Relaxed structures from a DFT study of interstitial H in amorphous In-Ga-Zn oxide (In:Ga:Zn = 1:1:2)

They can include metastable forms and reference structures, such as a clean host or a free molecule. Learned potentials proposed many of the starting structures, and made any amorphous part.

A periodic cell (Ga18In18O90Zn36), relaxed in r2SCAN:
162
Lattice="12.8108 0 0 0 12.8108 0 0 0 12.8108" pbc="T T T"
Ga 1.494 0.231 0.032
O 10.7 0.189 0.134
O 9.574 4.049 0.178
O 6.771 5.219 0.262
Ga 9.079 12.124 0.341
Ga 3.205 3.26 0.477
Zn 7.269 7.139 0.533
O 2.507 1.616 0.627
O 2.047 4.693 0.629
O 3.857 9.082 0.563
O 11.744 5.553 0.686
O 8.718 10.344 0.664
Zn 1.919 8.625 0.765
In 4.392 11.29 0.784
O 5.131 0.462 1.012
Ga 6.844 0.908 0.985
O 11.76 2.436 1.244
O 4.402 6.055 1.33
Ga 10.864 3.95 1.501
Ga 11.499 9.796 1.462
O 0.672 12.602 1.627
O 7.142 2.665 1.653
O 0.56 9.612 1.95
O 8.3 0.203 1.953
In 5.829 4.517 2.01
Ga 2.683 5.825 1.972
O 10.819 8.142 1.991
In 11.588 0.497 2.06
O 4.234 3.188 2.069
O 1.631 7.303 2.144
Zn 4.998 8.489 2.109
Zn 3.635 1.056 2.195
O 6.979 7.976 2.188
Zn 7.635 9.872 2.18
O 5.783 10.451 2.337
O 10.907 11.294 2.362
Zn 11.561 6.418 2.5
O 3.407 11.859 2.549
O 10.522 4.843 3.017
In 1.491 11.219 2.953
In 7.974 1.755 3.434
O 6.903 5.217 3.535
Ga 0.638 8.314 3.506
O 2.527 4.957 3.568
Zn 5.079 11.563 3.672
Zn 10.06 8.345 3.79
Zn 3.53 3.382 3.943
O 4.772 7.848 3.921
Zn 9.8 11.456 3.882
O 2.993 1.533 4.042
O 8.716 9.818 4.047
O 11.788 0.98 4.064
O 12.744 6.584 4.185
O 6.144 0.584 4.255
In 6.893 7.225 4.258
O 11.944 9.13 4.311
O 2.04 9.283 4.34
Zn 9.323 4.963 4.511
O 9.04 6.939 4.646
O 8.947 0.336 4.658
In 0.957 1.341 4.687
O 0.502 3.48 4.75
Ga 1.17 5.234 4.78
O 1.241 12.035 4.8
O 8.259 3.237 4.928
Ga 3.396 8.206 5.04
Zn 6.587 4.201 5.201
Zn 4.353 0.813 5.285
O 4.28 11.601 5.418
O 4.721 3.691 5.458
Ga 7.368 0.101 5.616
Zn 10.786 0.407 5.644
O 2.705 6.604 5.651
O 10.538 11.278 5.74
O 6.802 8.748 5.876
Ga 8.374 9.813 5.901
Zn 4.354 5.612 5.976
Ga 11.774 9.96 5.954
O 6.252 5.979 6.057
In 2.339 10.894 6.146
O 10.451 4.752 6.204
In 11.565 6.552 6.157
O 7.294 11.273 6.338
Zn 5.436 10.308 6.427
In 12.19 3.316 6.529
O 0.502 5.384 6.606
O 3.69 9.229 6.619
O 0.684 1.5 6.744
O 10.971 8.451 6.721
Zn 8.718 2.58 6.819
O 7.178 1.346 6.919
O 10.534 1.852 6.893
O 0.422 10.322 7.014
O 4.043 1.284 7.125
Zn 6.838 7.367 7.264
Zn 4.219 3.212 7.407
Zn 1.997 6.218 7.501
O 8.915 9.63 7.68
O 3.603 5.014 7.776
Zn 2.171 1.106 7.878
Zn 9.436 5.337 8.028
O 5.439 11.177 8.24
O 2.268 11.852 8.204
In 5.771 0.701 8.338
O 11.113 6.419 8.27
O 8.372 3.763 8.386
O 8.438 7.024 8.417
Ga 10.05 8.175 8.38
Zn 3.796 8.623 8.514
Ga 0.459 11.351 8.546
Zn 11.326 1.434 8.641
O 12.305 3.223 8.64
O 5.509 7.665 8.696
In 7.491 10.719 8.732
O 2.095 7.636 8.753
O 5.442 2.799 8.957
O 11.932 12.491 9.006
Zn 4.575 5.951 9.112
Zn 3.866 11.514 9.395
O 2.418 2.138 9.485
Ga 6.884 3.748 9.549
O 7.388 12.651 9.485
In 12.024 5.025 9.593
O 6.239 5.389 10.122
O 10.636 8.626 10.083
O 4.671 0.326 10.191
In 7.197 7.357 10.166
O 0.37 10.543 10.226
Zn 0.788 2.41 10.269
Zn 9.492 3.319 10.34
O 10.055 5.114 10.339
O 7.614 9.391 10.306
O 3.707 9.663 10.251
O 10.364 1.642 10.405
Zn 4.082 2.232 10.442
Ga 1.907 7.133 10.51
Zn 8.798 0.549 10.559
O 3.499 6.307 10.748
O 0.372 6.173 10.834
O 7.683 2.859 10.951
Zn 12.328 8.847 10.98
O 9.585 11.562 11.05
In 11.645 11.926 11.118
Zn 6.188 12.325 11.134
Zn 2.041 10.296 11.173
O 12.502 3.537 11.328
O 0.267 0.686 11.54
In 9.318 9.507 11.577
O 1.366 8.48 11.711
Ga 4.849 9.144 11.682
O 4.35 3.523 11.888
O 5.858 7.623 11.863
In 4.924 5.605 12.036
O 8.689 7.393 12.013
O 5.652 10.743 12.035
Zn 11.512 1.974 12.137
O 7.643 0.288 12.244
In 10.106 5.934 12.221
Zn 0.475 4.926 12.421
O 11.44 9.931 12.423
O 2.571 11.606 12.431
Zn 7.75 3.561 12.724
